Relaxed surfaces of MnKW2O8 (P-1)

Miller indices refer to the conventional cell with roughly a = 11.2 Å, b = 5.9 Å, c = 5.0 Å, alpha = 91.5°, beta = 77.9°, gamma = 103.6°. A slab's termination, or an adsorbate's site, needn't be the most stable one. Unless it was free, the lattice is the bulk crystal's, which may come from another functional.

A (1-20) slab (6 K, 6 Mn, 48 O and 12 W atoms), relaxed in r2SCAN with the first 24 atoms held:
72
Lattice="4.9695 0 0 0.9667 21.3363 0 0 0 23.6191" pbc="T T F"
O 0.679 13.824 9.449
O 2.611 7.242 9.643
O 3.146 3.36 9.703
O 2.607 11.807 9.74
O 4.468 0.89 9.785
O 5.061 17.693 9.869
O 0.759 9.278 9.963
O 3.635 20.084 9.987
Mn 2.08 21.162 10.048
W 4.144 12.816 10.09
W 4.112 8.127 10.229
K 1.375 5.169 10.562
K 1.858 15.837 10.562
W 3.608 2.212 10.894
W 4.543 18.859 11.033
Mn 1.637 10.513 11.075
O 5.052 11.591 11.136
O 1.991 1.061 11.16
O 3.252 9.448 11.338
O 3.626 13.982 11.254
O 4.574 6.978 11.42
O 1.11 19.868 11.383
O 5.109 3.097 11.48
O 3.038 17.851 11.674
O 2.013 2.601 5.84
O 1.497 18.822 5.892
O 1.185 13.962 6.655
O 2.118 7.125 6.85
O 4.632 1.229 6.884
O 2.661 11.629 7.039
O 0.583 9.41 7.148
O 3.868 19.93 7.078
W 1.16 2.138 7.262
K 3.503 4.908 7.27
W 2.299 19.07 7.379
Mn 4.092 10.547 7.492
K 4.727 16.017 7.538
W 1.732 12.954 7.936
O 0.772 3.645 8.087
W 1.57 8.203 8.074
O 2.544 17.475 8.06
Mn 4.681 21.273 8.163
O 2.167 0.96 8.308
O 5.091 11.853 8.279
O 3.141 9.238 8.428
O 1.247 20.173 8.488
O 3.184 13.917 8.563
O 5.086 7.208 8.762
O 2.634 3.131 12.361
O 2.47 11.502 12.635
O 5.502 17.758 12.561
O 4.579 1.1 12.695
O 0.583 9.378 12.814
O 3.595 19.822 12.844
W 1.18 2.136 13.049
O 1.978 6.693 13.036
Mn 4.006 10.402 12.96
O 1.173 14.199 13.066
W 1.985 18.721 13.187
K 3.96 15.658 13.586
Mn 4.594 21.127 13.631
W 1.418 12.604 13.746
K 4.217 5.431 13.855
W 1.59 8.2 13.86
O 2.167 0.929 13.975
O 4.819 11.744 14.046
O 1.056 20.046 14.084
O 3.088 9.109 14.239
O 0.632 3.213 14.274
O 2.532 17.712 14.468
O 2.221 12.851 15.233
O 0.737 7.736 15.282

A (1-20) slab with OH added as an adsorbate (1 H, 6 K, 6 Mn, 49 O and 12 W atoms, net moment 1 μB), relaxed in r2SCAN with the first 24 atoms held:
74
Lattice="4.9695 0 0 0.9667 21.3363 0 0 0 23.6191" pbc="T T F"
O 2.013 2.601 5.839
O 1.497 18.822 5.89
O 1.185 13.962 6.653
O 2.118 7.125 6.848
O 4.632 1.229 6.882
O 2.661 11.629 7.038
O 0.583 9.41 7.146
O 3.868 19.93 7.076
W 1.16 2.138 7.261
K 3.503 4.908 7.269
W 2.299 19.07 7.377
Mn 4.092 10.547 7.491
K 4.727 16.017 7.536
W 1.732 12.954 7.934
O 0.772 3.645 8.085
W 1.57 8.203 8.072
O 2.544 17.475 8.058
Mn 4.681 21.273 8.162
O 2.167 0.96 8.307
O 5.091 11.853 8.277
O 3.141 9.238 8.426
O 1.247 20.173 8.487
O 3.184 13.917 8.561
O 5.086 7.208 8.76
O 0.7 13.905 9.402
O 3.212 3.376 9.647
O 2.582 7.25 9.63
O 4.555 0.931 9.841
O 2.644 11.872 9.828
O 4.969 17.635 9.776
O 0.661 9.273 9.892
O 3.546 20.011 9.986
W 4.191 12.969 10.085
W 4.099 8.125 10.215
Mn 2.08 21.152 10.186
K 1.378 5.206 10.522
K 1.861 15.85 10.546
W 3.689 2.288 10.889
Mn 1.654 10.581 10.932
W 4.457 18.721 11.017
O 5.122 11.702 11.091
O 2.147 1.116 11.197
O 3.2 9.5 11.249
O 3.735 14.095 11.306
O 0.983 19.861 11.335
O 0.252 3.133 11.476
O 4.556 7.046 11.477
O 2.943 17.82 11.651
O 2.734 3.218 12.366
O 5.421 17.741 12.521
O 0.658 9.467 12.631
O 4.673 1.147 12.721
O 2.55 11.606 12.753
O 1.281 14.173 12.756
O 3.491 19.823 12.837
Mn 4.068 10.485 12.875
W 1.266 2.224 13.047
O 1.992 6.73 12.966
W 1.915 18.733 13.173
Mn 4.583 21.159 13.48
W 1.64 8.284 13.712
K 4.245 5.516 13.835
W 1.498 12.787 13.77
K 4.108 15.613 13.846
O 2.234 0.995 13.968
O 5.016 11.7 13.97
O 3.17 9.128 14.104
O 0.978 20.028 14.06
O 0.72 3.301 14.271
O 2.444 17.691 14.435
O 2.923 13.005 14.96
O 0.774 7.902 15.152
O 0.853 13.857 15.346
H 0.681 13.33 16.137

A (1-20) slab with OH added as an adsorbate (1 H, 6 K, 6 Mn, 49 O and 12 W atoms, net moment 1 μB), relaxed in r2SCAN with the first 24 atoms held:
74
Lattice="4.9695 0 0 0.9667 21.3363 0 0 0 23.6191" pbc="T T F"
O 2.013 2.601 5.839
O 1.497 18.822 5.89
O 1.185 13.962 6.653
O 2.118 7.125 6.848
O 4.632 1.229 6.882
O 2.661 11.629 7.038
O 0.583 9.41 7.146
O 3.868 19.93 7.076
W 1.16 2.138 7.261
K 3.503 4.908 7.269
W 2.299 19.07 7.377
Mn 4.092 10.547 7.491
K 4.727 16.017 7.536
W 1.732 12.954 7.934
O 0.772 3.645 8.085
W 1.57 8.203 8.072
O 2.544 17.475 8.058
Mn 4.681 21.273 8.162
O 2.167 0.96 8.307
O 5.091 11.853 8.277
O 3.141 9.238 8.426
O 1.247 20.173 8.487
O 3.184 13.917 8.561
O 5.086 7.208 8.76
O 0.7 13.902 9.403
O 2.582 7.246 9.627
O 3.208 3.369 9.652
O 4.549 0.924 9.845
O 2.645 11.872 9.825
O 4.958 17.623 9.787
O 0.664 9.27 9.895
O 3.538 20 9.99
W 4.19 12.967 10.085
W 4.097 8.121 10.215
Mn 2.073 21.142 10.189
K 1.375 5.196 10.526
K 1.848 15.838 10.562
W 3.683 2.28 10.894
Mn 1.651 10.579 10.927
W 4.446 18.712 11.026
O 5.12 11.696 11.092
O 2.14 1.105 11.2
O 3.197 9.495 11.245
O 3.733 14.09 11.309
O 0.971 19.849 11.342
O 0.245 3.126 11.481
O 4.556 7.041 11.475
O 2.927 17.814 11.656
O 2.727 3.207 12.37
O 5.407 17.727 12.533
O 0.648 9.459 12.635
O 4.666 1.136 12.721
O 2.55 11.603 12.749
O 1.27 14.17 12.76
O 3.484 19.808 12.845
Mn 4.065 10.482 12.875
O 1.996 6.735 12.969
W 1.259 2.21 13.051
W 1.903 18.716 13.181
Mn 4.574 21.146 13.48
W 1.636 8.287 13.718
K 4.258 5.516 13.836
W 1.505 12.784 13.772
K 4.113 15.6 13.887
O 2.225 0.98 13.971
O 5.027 11.696 13.974
O 3.16 9.142 14.11
O 0.969 20.015 14.065
O 0.716 3.287 14.276
O 2.435 17.678 14.444
O 2.94 13.002 14.953
O 0.767 7.899 15.154
O 0.88 13.856 15.356
H 0.761 13.34 16.163

A (1-20) slab with O added as an adsorbate (6 K, 6 Mn, 49 O and 12 W atoms), relaxed in r2SCAN with the first 24 atoms held:
73
Lattice="4.9695 0 0 0.9667 21.3363 0 0 0 23.6191" pbc="T T F"
O 2.013 2.601 5.839
O 1.497 18.822 5.89
O 1.185 13.962 6.653
O 2.118 7.125 6.848
O 4.632 1.229 6.882
O 2.661 11.629 7.038
O 0.583 9.41 7.146
O 3.868 19.93 7.076
W 1.16 2.138 7.261
K 3.503 4.908 7.269
W 2.299 19.07 7.377
Mn 4.092 10.547 7.491
K 4.727 16.017 7.536
W 1.732 12.954 7.934
O 0.772 3.645 8.085
W 1.57 8.203 8.072
O 2.544 17.475 8.058
Mn 4.681 21.273 8.162
O 2.167 0.96 8.307
O 5.091 11.853 8.277
O 3.141 9.238 8.426
O 1.247 20.173 8.487
O 3.184 13.917 8.561
O 5.086 7.208 8.76
O 0.699 13.877 9.42
O 3.195 3.355 9.649
O 2.581 7.22 9.621
O 4.533 0.91 9.848
O 2.661 11.847 9.772
O 4.949 17.607 9.792
O 0.681 9.254 9.932
O 3.517 19.981 9.99
W 4.169 12.937 10.076
W 4.085 8.079 10.23
Mn 2.056 21.121 10.189
K 1.337 5.166 10.478
K 1.677 15.756 10.775
W 3.663 2.263 10.891
Mn 1.623 10.536 10.94
W 4.418 18.689 11.026
O 5.097 11.672 11.116
O 2.119 1.09 11.201
O 3.193 9.439 11.252
O 3.691 14.055 11.31
O 0.943 19.831 11.347
O 0.223 3.11 11.48
O 4.543 6.97 11.46
O 2.902 17.785 11.658
O 2.704 3.196 12.368
O 2.454 11.529 12.548
O 5.377 17.707 12.537
O 4.639 1.126 12.726
O 0.513 9.359 12.804
O 3.452 19.796 12.839
O 2.019 6.863 12.885
Mn 3.976 10.42 12.875
W 1.235 2.194 13.048
O 1.176 14.221 13.075
W 1.871 18.708 13.178
Mn 4.545 21.13 13.476
W 1.408 12.589 13.69
K 3.883 15.554 13.754
K 4.005 5.337 13.905
W 1.539 8.203 13.881
O 2.199 0.966 13.97
O 4.796 11.761 13.983
O 0.938 20.005 14.066
O 2.912 9.297 14.181
O 0.705 3.281 14.272
O 2.406 17.678 14.445
O 4.96 7.787 14.992
O 2.222 12.794 15.18
O 1.296 7.342 15.565

A (1-20) slab with O added as an adsorbate (6 K, 6 Mn, 49 O and 12 W atoms), relaxed in r2SCAN with the first 24 atoms held:
73
Lattice="4.9695 0 0 0.9667 21.3363 0 0 0 23.6191" pbc="T T F"
O 2.013 2.601 5.839
O 1.497 18.822 5.89
O 1.185 13.962 6.653
O 2.118 7.125 6.848
O 4.632 1.229 6.882
O 2.661 11.629 7.038
O 0.583 9.41 7.146
O 3.868 19.93 7.076
W 1.16 2.138 7.261
K 3.503 4.908 7.269
W 2.299 19.07 7.377
Mn 4.092 10.547 7.491
K 4.727 16.017 7.536
W 1.732 12.954 7.934
O 0.772 3.645 8.085
W 1.57 8.203 8.072
O 2.544 17.475 8.058
Mn 4.681 21.273 8.162
O 2.167 0.96 8.307
O 5.091 11.853 8.277
O 3.141 9.238 8.426
O 1.247 20.173 8.487
O 3.184 13.917 8.561
O 5.086 7.208 8.76
O 0.711 13.866 9.494
O 3.209 3.392 9.614
O 2.594 7.282 9.662
O 4.551 0.956 9.842
O 2.574 11.79 9.757
O 0.7 9.339 9.873
O 4.953 17.582 9.867
O 3.521 20.012 9.98
W 4.144 12.991 10.057
W 4.139 8.152 10.193
Mn 2.053 21.132 10.212
K 1.316 5.15 10.34
W 3.673 2.302 10.868
Mn 1.706 10.655 11.017
W 4.392 18.7 11.049
O 5.031 11.666 11.138
O 2.138 1.162 11.192
O 3.237 9.537 11.208
O 3.619 14.078 11.257
O 0.925 19.901 11.331
O 0.214 3.205 11.467
O 4.618 7.109 11.475
K 1.369 15.594 11.579
O 2.837 17.859 11.649
O 2.7 3.294 12.331
O 2.551 11.563 12.31
O 0.776 9.642 12.462
Mn 4.095 10.715 12.627
O 5.331 17.849 12.596
O 4.639 1.228 12.695
O 3.43 19.895 12.816
W 1.242 2.297 13.025
O 2.046 7.024 13.207
W 1.857 18.818 13.182
Mn 4.537 21.227 13.429
K 4.12 5.422 13.652
W 1.821 8.687 13.702
O 4.996 14.811 13.731
O 2.195 1.066 13.948
O 3.437 9.509 13.889
O 4.774 11.767 13.851
O 0.935 20.14 14.052
O 0.712 3.38 14.255
O 2.394 17.834 14.486
W 5.439 13.363 14.626
O 2.219 13.363 14.659
O 1.047 8.615 15.219
K 3.183 15.609 15.667
O 4.911 13.672 16.259

A (1-20) slab with O added as an adsorbate (6 K, 6 Mn, 49 O and 12 W atoms, net moment 2 μB), relaxed in r2SCAN with the first 24 atoms held:
73
Lattice="4.9695 0 0 0.9667 21.3363 0 0 0 23.6191" pbc="T T F"
O 2.013 2.601 5.839
O 1.497 18.822 5.89
O 1.185 13.962 6.653
O 2.118 7.125 6.848
O 4.632 1.229 6.882
O 2.661 11.629 7.038
O 0.583 9.41 7.146
O 3.868 19.93 7.076
W 1.16 2.138 7.261
K 3.503 4.908 7.269
W 2.299 19.07 7.377
Mn 4.092 10.547 7.491
K 4.727 16.017 7.536
W 1.732 12.954 7.934
O 0.772 3.645 8.085
W 1.57 8.203 8.072
O 2.544 17.475 8.058
Mn 4.681 21.273 8.162
O 2.167 0.96 8.307
O 5.091 11.853 8.277
O 3.141 9.238 8.426
O 1.247 20.173 8.487
O 3.184 13.917 8.561
O 5.086 7.208 8.76
O 0.695 13.835 9.455
O 2.586 7.239 9.642
O 3.22 3.381 9.652
O 2.629 11.838 9.737
O 4.557 0.942 9.847
O 4.964 17.648 9.766
O 0.691 9.281 9.909
O 3.549 20.03 9.979
W 4.131 12.928 10.076
W 4.109 8.094 10.223
Mn 2.075 21.152 10.191
K 1.31 5.144 10.369
K 1.791 15.823 10.615
W 3.687 2.289 10.899
Mn 1.61 10.552 11.013
W 4.447 18.724 11.011
O 2.145 1.128 11.2
O 4.933 11.571 11.19
O 3.218 9.444 11.27
O 3.626 14.05 11.268
O 0.975 19.871 11.332
O 4.579 6.98 11.448
O 0.242 3.149 11.496
O 2.916 17.845 11.62
O 2.726 3.228 12.374
O 2.458 11.526 12.495
O 5.399 17.751 12.515
O 0.59 9.387 12.633
O 1.078 14.17 12.628
O 4.667 1.152 12.717
Mn 4.032 10.573 12.682
O 3.486 19.823 12.84
W 1.262 2.225 13.056
W 1.904 18.733 13.16
O 2.003 6.896 13.315
Mn 4.576 21.158 13.479
K 4.223 5.464 13.745
W 1.704 8.546 13.84
O 4.948 11.615 13.808
W 1.365 12.919 13.794
O 2.228 0.991 13.97
O 3.267 9.502 13.996
K 4.249 15.681 14.146
O 0.971 20.026 14.054
O 0.719 3.294 14.287
O 2.423 17.68 14.417
O 3.085 13.101 14.488
O 0.886 13.722 15.278
O 0.95 8.425 15.37

A (1-20) slab with O2H added as an adsorbate (1 H, 6 K, 6 Mn, 50 O and 12 W atoms, net moment 1 μB), relaxed in r2SCAN with the first 24 atoms held:
75
Lattice="4.9695 0 0 0.9667 21.3363 0 0 0 23.6191" pbc="T T F"
O 2.013 2.601 5.839
O 1.497 18.822 5.89
O 1.185 13.962 6.653
O 2.118 7.125 6.848
O 4.632 1.229 6.882
O 2.661 11.629 7.038
O 0.583 9.41 7.146
O 3.868 19.93 7.076
W 1.16 2.138 7.261
K 3.503 4.908 7.269
W 2.299 19.07 7.377
Mn 4.092 10.547 7.491
K 4.727 16.017 7.536
W 1.732 12.954 7.934
O 0.772 3.645 8.085
W 1.57 8.203 8.072
O 2.544 17.475 8.058
Mn 4.681 21.273 8.162
O 2.167 0.96 8.307
O 5.091 11.853 8.277
O 3.141 9.238 8.426
O 1.247 20.173 8.487
O 3.184 13.917 8.561
O 5.086 7.208 8.76
O 0.706 13.834 9.451
O 3.219 3.382 9.642
O 2.581 7.238 9.639
O 2.628 11.849 9.746
O 4.555 0.943 9.848
O 4.952 17.638 9.785
O 0.683 9.283 9.901
O 3.538 20.02 9.987
W 4.14 12.928 10.069
W 4.102 8.093 10.222
Mn 2.071 21.146 10.2
K 1.304 5.138 10.355
K 1.782 15.826 10.628
W 3.683 2.291 10.893
Mn 1.595 10.548 10.999
W 4.44 18.72 11.03
O 2.142 1.135 11.198
O 4.927 11.58 11.204
O 3.204 9.441 11.264
O 3.701 14.071 11.272
O 0.965 19.876 11.332
O 4.57 6.975 11.444
O 0.232 3.162 11.493
O 2.916 17.834 11.652
O 2.718 3.241 12.364
O 2.413 11.524 12.475
O 5.399 17.759 12.532
O 0.552 9.371 12.626
O 4.661 1.167 12.714
Mn 4.014 10.559 12.703
O 1.381 14.246 12.761
O 3.474 19.842 12.827
W 1.256 2.237 13.052
W 1.896 18.747 13.18
O 1.973 6.888 13.307
Mn 4.567 21.17 13.472
K 4.164 5.414 13.707
W 1.666 8.533 13.838
O 4.945 11.555 13.845
W 1.405 12.818 13.768
K 3.842 15.482 13.883
O 2.22 1.007 13.967
O 3.228 9.491 13.992
O 0.96 20.052 14.059
O 0.718 3.309 14.284
O 2.443 17.743 14.456
O 2.795 12.882 14.768
O 5.303 13.669 15.201
O 0.916 8.404 15.368
O 1.03 14.875 15.623
H 1.052 14.732 16.58

A (1-20) slab with O2H added as an adsorbate (1 H, 6 K, 6 Mn, 50 O and 12 W atoms, net moment 1 μB), relaxed in r2SCAN with the first 24 atoms held:
75
Lattice="4.9695 0 0 0.9667 21.3363 0 0 0 23.6191" pbc="T T F"
O 2.013 2.601 5.839
O 1.497 18.822 5.89
O 1.185 13.962 6.653
O 2.118 7.125 6.848
O 4.632 1.229 6.882
O 2.661 11.629 7.038
O 0.583 9.41 7.146
O 3.868 19.93 7.076
W 1.16 2.138 7.261
K 3.503 4.908 7.269
W 2.299 19.07 7.377
Mn 4.092 10.547 7.491
K 4.727 16.017 7.536
W 1.732 12.954 7.934
O 0.772 3.645 8.085
W 1.57 8.203 8.072
O 2.544 17.475 8.058
Mn 4.681 21.273 8.162
O 2.167 0.96 8.307
O 5.091 11.853 8.277
O 3.141 9.238 8.426
O 1.247 20.173 8.487
O 3.184 13.917 8.561
O 5.086 7.208 8.76
O 0.706 13.834 9.451
O 3.217 3.381 9.641
O 2.581 7.239 9.639
O 2.627 11.85 9.747
O 4.553 0.942 9.846
O 4.951 17.636 9.789
O 0.682 9.284 9.901
O 3.536 20.017 9.988
W 4.141 12.928 10.07
W 4.102 8.093 10.222
Mn 2.069 21.144 10.199
K 1.306 5.138 10.357
K 1.78 15.826 10.631
W 3.681 2.29 10.891
Mn 1.593 10.549 11.001
W 4.439 18.72 11.033
O 2.139 1.134 11.197
O 4.925 11.579 11.203
O 3.203 9.44 11.265
O 3.704 14.073 11.272
O 0.964 19.875 11.332
O 4.57 6.974 11.443
O 0.231 3.161 11.49
O 2.915 17.833 11.657
O 2.716 3.241 12.362
O 2.411 11.522 12.48
O 5.398 17.761 12.537
O 0.55 9.369 12.625
O 4.657 1.168 12.713
Mn 4.01 10.555 12.703
O 1.404 14.238 12.771
O 3.473 19.845 12.826
W 1.253 2.238 13.049
W 1.895 18.752 13.181
O 1.973 6.886 13.3
Mn 4.565 21.172 13.474
K 4.163 5.414 13.705
W 1.664 8.528 13.835
O 4.942 11.552 13.844
W 1.402 12.813 13.783
K 3.828 15.498 13.872
O 2.217 1.008 13.967
O 3.225 9.487 13.993
O 0.96 20.057 14.06
O 0.716 3.31 14.282
O 2.442 17.752 14.461
O 2.777 12.847 14.803
O 5.27 13.673 15.189
O 0.913 8.394 15.365
O 1.002 14.883 15.601
H 1.17 14.675 16.531

A (1-20) slab with OH added as an adsorbate (1 H, 6 K, 6 Mn, 49 O and 12 W atoms, net moment 1 μB), relaxed in r2SCAN with the first 24 atoms held:
74
Lattice="4.9695 0 0 0.9667 21.3363 0 0 0 23.6191" pbc="T T F"
O 2.013 2.601 5.839
O 1.497 18.822 5.89
O 1.185 13.962 6.653
O 2.118 7.125 6.848
O 4.632 1.229 6.882
O 2.661 11.629 7.038
O 0.583 9.41 7.146
O 3.868 19.93 7.076
W 1.16 2.138 7.261
K 3.503 4.908 7.269
W 2.299 19.07 7.377
Mn 4.092 10.547 7.491
K 4.727 16.017 7.536
W 1.732 12.954 7.934
O 0.772 3.645 8.085
W 1.57 8.203 8.072
O 2.544 17.475 8.058
Mn 4.681 21.273 8.162
O 2.167 0.96 8.307
O 5.091 11.853 8.277
O 3.141 9.238 8.426
O 1.247 20.173 8.487
O 3.184 13.917 8.561
O 5.086 7.208 8.76
O 0.703 13.894 9.417
O 2.577 7.217 9.623
O 3.145 3.349 9.701
O 4.509 0.909 9.849
O 2.665 11.857 9.784
O 5.007 17.669 9.804
O 0.671 9.262 9.917
O 3.585 20.034 9.997
W 4.178 12.954 10.079
Mn 2.078 21.134 10.147
W 4.083 8.088 10.22
K 1.336 5.155 10.592
K 1.77 15.836 10.705
W 3.585 2.204 10.906
Mn 1.629 10.55 10.927
W 4.533 18.772 11.047
O 5.112 11.691 11.111
O 2.033 1.105 11.186
O 3.183 9.445 11.248
O 3.698 14.07 11.31
O 1.091 19.851 11.314
O 4.54 7.004 11.475
O 5.099 3.053 11.553
O 3.034 17.834 11.7
O 2.618 3.14 12.43
O 5.515 17.793 12.546
O 2.479 11.533 12.587
O 4.493 1.032 12.726
O 0.575 9.416 12.72
O 3.611 19.932 12.85
Mn 3.998 10.435 12.881
O 1.974 6.72 12.982
O 1.194 14.238 13.045
W 1.151 2.176 13.086
W 2.029 18.81 13.158
W 1.427 12.621 13.695
K 3.976 15.676 13.699
W 1.582 8.244 13.771
Mn 4.611 21.242 13.855
O 2.062 0.907 13.987
K 4.194 5.501 13.964
O 4.823 11.768 13.983
O 1.031 20.062 14.043
O 3.085 9.143 14.152
O 0.601 3.247 14.307
O 2.551 17.804 14.452
O 0.728 7.799 15.2
O 2.219 12.844 15.192
O 4.109 0.624 15.416
H 4.976 0.285 15.679

A (1-20) slab with O added as an adsorbate (6 K, 6 Mn, 49 O and 12 W atoms, net moment 2 μB), relaxed in r2SCAN with the first 24 atoms held:
73
Lattice="4.9695 0 0 0.9667 21.3363 0 0 0 23.6191" pbc="T T F"
O 2.013 2.601 5.839
O 1.497 18.822 5.89
O 1.185 13.962 6.653
O 2.118 7.125 6.848
O 4.632 1.229 6.882
O 2.661 11.629 7.038
O 0.583 9.41 7.146
O 3.868 19.93 7.076
W 1.16 2.138 7.261
K 3.503 4.908 7.269
W 2.299 19.07 7.377
Mn 4.092 10.547 7.491
K 4.727 16.017 7.536
W 1.732 12.954 7.934
O 0.772 3.645 8.085
W 1.57 8.203 8.072
O 2.544 17.475 8.058
Mn 4.681 21.273 8.162
O 2.167 0.96 8.307
O 5.091 11.853 8.277
O 3.141 9.238 8.426
O 1.247 20.173 8.487
O 3.184 13.917 8.561
O 5.086 7.208 8.76
O 0.704 13.896 9.418
O 2.577 7.214 9.623
O 3.128 3.34 9.659
O 2.669 11.856 9.784
O 5.02 17.642 9.785
O 4.485 0.893 9.869
O 0.673 9.259 9.918
O 3.586 20.022 10.01
W 4.181 12.951 10.08
Mn 2.064 21.135 10.133
W 4.084 8.082 10.221
K 1.342 5.155 10.613
K 1.781 15.817 10.739
W 3.538 2.223 10.896
Mn 1.633 10.545 10.923
W 4.552 18.757 11.015
O 5.119 11.689 11.108
O 2.002 1.093 11.161
O 3.185 9.439 11.248
O 3.704 14.063 11.317
O 1.089 19.827 11.296
O 5.068 3.037 11.535
O 4.542 7 11.476
O 3.042 17.868 11.703
O 2.582 3.157 12.368
O 5.503 17.751 12.538
O 2.483 11.519 12.587
O 0.572 9.402 12.723
O 4.448 1.059 12.882
Mn 3.998 10.42 12.886
O 1.985 6.711 12.978
O 3.665 19.878 12.968
W 1.104 2.188 13.081
O 1.201 14.22 13.053
W 2.003 18.731 13.186
W 1.432 12.601 13.698
W 1.58 8.229 13.77
K 3.997 15.623 13.797
O 2.056 0.935 13.888
Mn 4.55 21.146 13.868
K 4.185 5.509 14.038
O 4.826 11.753 13.986
O 1.097 20.055 13.972
O 3.08 9.132 14.158
O 0.625 3.273 14.327
O 2.493 17.702 14.475
O 0.723 7.773 15.195
O 2.228 12.821 15.195
O 4.516 21.189 15.441

A (1-20) slab with O2H added as an adsorbate (1 H, 6 K, 6 Mn, 50 O and 12 W atoms, net moment 1 μB), relaxed in r2SCAN with the first 24 atoms held:
75
Lattice="4.9695 0 0 0.9667 21.3363 0 0 0 23.6191" pbc="T T F"
O 2.013 2.601 5.839
O 1.497 18.822 5.89
O 1.185 13.962 6.653
O 2.118 7.125 6.848
O 4.632 1.229 6.882
O 2.661 11.629 7.038
O 0.583 9.41 7.146
O 3.868 19.93 7.076
W 1.16 2.138 7.261
K 3.503 4.908 7.269
W 2.299 19.07 7.377
Mn 4.092 10.547 7.491
K 4.727 16.017 7.536
W 1.732 12.954 7.934
O 0.772 3.645 8.085
W 1.57 8.203 8.072
O 2.544 17.475 8.058
Mn 4.681 21.273 8.162
O 2.167 0.96 8.307
O 5.091 11.853 8.277
O 3.141 9.238 8.426
O 1.247 20.173 8.487
O 3.184 13.917 8.561
O 5.086 7.208 8.76
O 0.702 13.891 9.418
O 2.576 7.217 9.62
O 3.164 3.353 9.691
O 2.667 11.854 9.785
O 4.999 17.664 9.801
O 4.518 0.918 9.861
O 0.67 9.261 9.918
O 3.58 20.036 10.004
W 4.177 12.951 10.081
W 4.083 8.086 10.219
Mn 2.075 21.133 10.164
K 1.336 5.155 10.549
K 1.746 15.82 10.733
W 3.6 2.221 10.91
Mn 1.628 10.546 10.929
W 4.521 18.76 11.048
O 5.114 11.689 11.113
O 2.045 1.127 11.183
O 3.18 9.437 11.25
O 3.696 14.067 11.312
O 1.078 19.851 11.317
O 4.539 6.995 11.468
O 5.108 3.094 11.558
O 3.018 17.826 11.691
O 2.627 3.171 12.42
O 5.501 17.785 12.541
O 2.474 11.513 12.592
O 4.524 1.059 12.733
O 0.563 9.391 12.729
Mn 3.989 10.411 12.892
O 3.597 19.902 12.856
O 1.967 6.694 12.965
W 1.162 2.181 13.068
O 1.186 14.215 13.056
W 2.017 18.796 13.164
W 1.418 12.596 13.701
K 3.972 15.658 13.716
W 1.571 8.211 13.769
Mn 4.617 21.216 13.833
O 2.092 0.919 13.942
K 4.192 5.444 13.859
O 4.815 11.743 13.99
O 1.027 20.055 14.05
O 3.071 9.114 14.154
O 0.612 3.188 14.357
O 2.533 17.775 14.448
O 0.717 7.751 15.194
O 2.21 12.816 15.2
O 3.949 0.65 15.49
O 0.186 0.449 16.134
H 0.588 1.335 16.094

A (1-20) slab with O2H added as an adsorbate (1 H, 6 K, 6 Mn, 50 O and 12 W atoms, net moment 1 μB), relaxed in r2SCAN with the first 24 atoms held:
75
Lattice="4.9695 0 0 0.9667 21.3363 0 0 0 23.6191" pbc="T T F"
O 2.013 2.601 5.839
O 1.497 18.822 5.89
O 1.185 13.962 6.653
O 2.118 7.125 6.848
O 4.632 1.229 6.882
O 2.661 11.629 7.038
O 0.583 9.41 7.146
O 3.868 19.93 7.076
W 1.16 2.138 7.261
K 3.503 4.908 7.269
W 2.299 19.07 7.377
Mn 4.092 10.547 7.491
K 4.727 16.017 7.536
W 1.732 12.954 7.934
O 0.772 3.645 8.085
W 1.57 8.203 8.072
O 2.544 17.475 8.058
Mn 4.681 21.273 8.162
O 2.167 0.96 8.307
O 5.091 11.853 8.277
O 3.141 9.238 8.426
O 1.247 20.173 8.487
O 3.184 13.917 8.561
O 5.086 7.208 8.76
O 0.703 13.893 9.417
O 2.577 7.217 9.622
O 3.143 3.341 9.69
O 2.668 11.853 9.781
O 5.008 17.668 9.813
O 4.504 0.906 9.852
O 0.672 9.261 9.918
O 3.589 20.031 9.998
W 4.179 12.949 10.079
Mn 2.077 21.137 10.143
W 4.084 8.086 10.22
K 1.34 5.15 10.577
K 1.809 15.856 10.649
W 3.578 2.209 10.91
Mn 1.63 10.546 10.929
O 5.114 11.69 11.112
W 4.54 18.781 11.053
O 2.02 1.106 11.177
O 3.183 9.44 11.25
O 3.693 14.066 11.308
O 1.102 19.848 11.32
O 5.089 3.072 11.543
O 4.541 6.999 11.472
O 3.051 17.83 11.717
O 2.602 3.144 12.414
O 2.476 11.524 12.586
O 5.535 17.792 12.557
O 4.48 1.036 12.731
O 0.57 9.407 12.729
O 3.631 19.928 12.839
Mn 3.994 10.427 12.888
O 1.971 6.713 12.982
O 1.192 14.233 13.025
W 1.127 2.165 13.068
W 2.041 18.807 13.169
K 3.958 15.667 13.634
W 1.422 12.62 13.685
W 1.578 8.234 13.776
K 4.19 5.475 13.923
Mn 4.587 21.227 13.879
O 2.065 0.915 13.953
O 4.818 11.77 13.978
O 1.053 20.063 14.052
O 3.08 9.136 14.157
O 0.573 3.211 14.312
O 2.577 17.817 14.474
O 0.723 7.786 15.204
O 2.212 12.853 15.183
O 4.117 0.631 15.486
O 4.323 20.825 15.882
H 5.025 20.164 16.041
